Relaxed surfaces of HfO2 (P21/c)

Miller indices refer to the conventional cell with roughly a = 5.1 Å, b = 5.2 Å, c = 5.3 Å, beta = 99.3°. A slab's termination, or an adsorbate's site, needn't be the most stable one. Unless it was free, the lattice is the bulk crystal's, which may come from another functional.

A (11-1) slab (12 Hf and 24 O atoms), relaxed in RPBE:
36
Lattice="6.8409 0 0 3.2656 6.6238 0 0 0 23.8988" pbc="T T F"
O 5.078 5.899 7.485
O 4.832 0.133 7.954
O 3.312 3.506 8.043
Hf 3.33 5.77 8.418
O 7.02 1.279 8.498
O 6.419 3.7 8.567
Hf 5.007 2.085 8.677
Hf 6.465 5.778 8.912
Hf 1.518 2.82 8.962
O 3.003 1.356 9.476
O 8.507 4.813 9.678
O 4.549 5.588 10.005
O 5.221 1.886 10.678
O 8.079 2.548 11.052
O 6.741 6.046 11.281
Hf 3.258 1.621 11.585
O 3.426 3.677 11.813
Hf 8.29 4.667 11.831
Hf 4.773 5.242 12.068
O 9.636 6.231 12.086
Hf 6.539 1.664 12.314
O 6.321 3.863 12.618
O 1.718 0.736 12.847
O 4.576 1.398 13.221
O 8.514 4.321 13.894
O 4.556 5.095 14.221
O 6.794 1.929 14.422
Hf 1.438 0.464 14.937
Hf 6.598 4.13 14.987
Hf 4.79 1.2 15.222
O 6.643 6.209 15.332
O 2.776 2.005 15.401
Hf 2.892 4.139 15.481
O 4.965 3.152 15.944
O 9.751 6.403 15.856
O 7.985 4.009 16.414

A (11-1) slab with H added as an adsorbate (1 H, 12 Hf and 24 O atoms), relaxed in RPBE with the first 23 atoms held:
37
Lattice="6.8409 0 0 3.2656 6.6238 0 0 0 23.8988" pbc="T T F"
O 5.078 5.899 6.235
O 4.832 0.133 6.704
O 3.312 3.506 6.793
O 7.02 1.279 7.248
Hf 3.33 5.77 7.168
O 6.419 3.7 7.317
Hf 5.007 2.085 7.427
Hf 1.518 2.82 7.712
Hf 6.465 5.778 7.662
O 3.003 1.356 8.226
O 8.507 4.813 8.428
O 4.549 5.588 8.755
O 5.221 1.886 9.428
O 8.079 2.548 9.802
O 6.741 6.046 10.031
Hf 3.258 1.621 10.335
O 3.426 3.677 10.563
Hf 8.29 4.667 10.581
Hf 4.773 5.242 10.818
O 9.636 6.231 10.836
Hf 6.539 1.664 11.064
O 6.321 3.863 11.368
O 1.718 0.736 11.597
O 4.579 1.404 11.977
O 8.506 4.345 12.688
O 4.576 5.089 12.998
O 6.823 1.977 13.179
Hf 6.556 4.183 13.581
Hf 1.424 0.506 13.706
Hf 4.817 1.181 13.96
O 6.65 6.203 14.12
O 2.753 2.023 14.19
Hf 3.045 4.091 14.202
O 9.702 6.45 14.55
O 4.982 3.161 14.65
O 7.971 3.97 15.272
H 7.816 4.619 15.976

A (11-1) slab with H added as an adsorbate (1 H, 12 Hf and 24 O atoms, net moment 1 μB), relaxed in RPBE with the first 23 atoms held:
37
Lattice="6.8409 0 0 3.2656 6.6238 0 0 0 23.8988" pbc="T T F"
O 5.078 5.899 6.235
O 4.832 0.133 6.704
O 3.312 3.506 6.793
O 7.02 1.279 7.248
Hf 3.33 5.77 7.168
O 6.419 3.7 7.317
Hf 5.007 2.085 7.427
Hf 1.518 2.82 7.712
Hf 6.465 5.778 7.662
O 3.003 1.356 8.226
O 8.507 4.813 8.428
O 4.549 5.588 8.755
O 5.221 1.886 9.428
O 8.079 2.548 9.802
O 6.741 6.046 10.031
Hf 3.258 1.621 10.335
O 3.426 3.677 10.563
Hf 8.29 4.667 10.581
Hf 4.773 5.242 10.818
O 9.636 6.231 10.836
Hf 6.539 1.664 11.064
O 6.321 3.863 11.368
O 1.718 0.736 11.597
O 4.581 1.382 11.964
O 8.48 4.386 12.681
O 4.6 5.099 13.002
O 6.838 1.978 13.134
Hf 6.568 4.18 13.591
Hf 1.433 0.508 13.708
Hf 4.832 1.159 13.956
O 6.657 6.195 14.119
O 2.767 1.985 14.243
Hf 3.083 4.043 14.226
O 9.717 6.507 14.547
O 5.008 3.127 14.631
O 7.927 3.906 15.225
H 7.815 4.399 16.05

A (11-1) slab with H added as an adsorbate (1 H, 12 Hf and 24 O atoms), relaxed in RPBE with the first 23 atoms held:
37
Lattice="6.8409 0 0 3.2656 6.6238 0 0 0 23.8988" pbc="T T F"
O 5.078 5.899 6.235
O 4.832 0.133 6.704
O 3.312 3.506 6.793
O 7.02 1.279 7.248
Hf 3.33 5.77 7.168
O 6.419 3.7 7.317
Hf 5.007 2.085 7.427
Hf 1.518 2.82 7.712
Hf 6.465 5.778 7.662
O 3.003 1.356 8.226
O 8.507 4.813 8.428
O 4.549 5.588 8.755
O 5.221 1.886 9.428
O 8.079 2.548 9.802
O 6.741 6.046 10.031
Hf 3.258 1.621 10.335
O 3.426 3.677 10.563
Hf 8.29 4.667 10.581
Hf 4.773 5.242 10.818
O 9.636 6.231 10.836
Hf 6.539 1.664 11.064
O 6.321 3.863 11.368
O 1.718 0.736 11.597
O 4.582 1.437 11.967
O 8.489 4.384 12.67
O 4.571 5.042 13.058
O 6.783 2.009 13.241
Hf 6.596 4.189 13.619
Hf 1.384 0.492 13.693
Hf 4.782 1.125 13.937
O 6.654 6.24 14.013
O 2.836 2.068 14.141
Hf 2.802 4.163 14.293
O 9.69 6.435 14.603
O 5.032 3.201 15.013
O 7.904 4.037 15.175
H 5.404 3.191 15.913
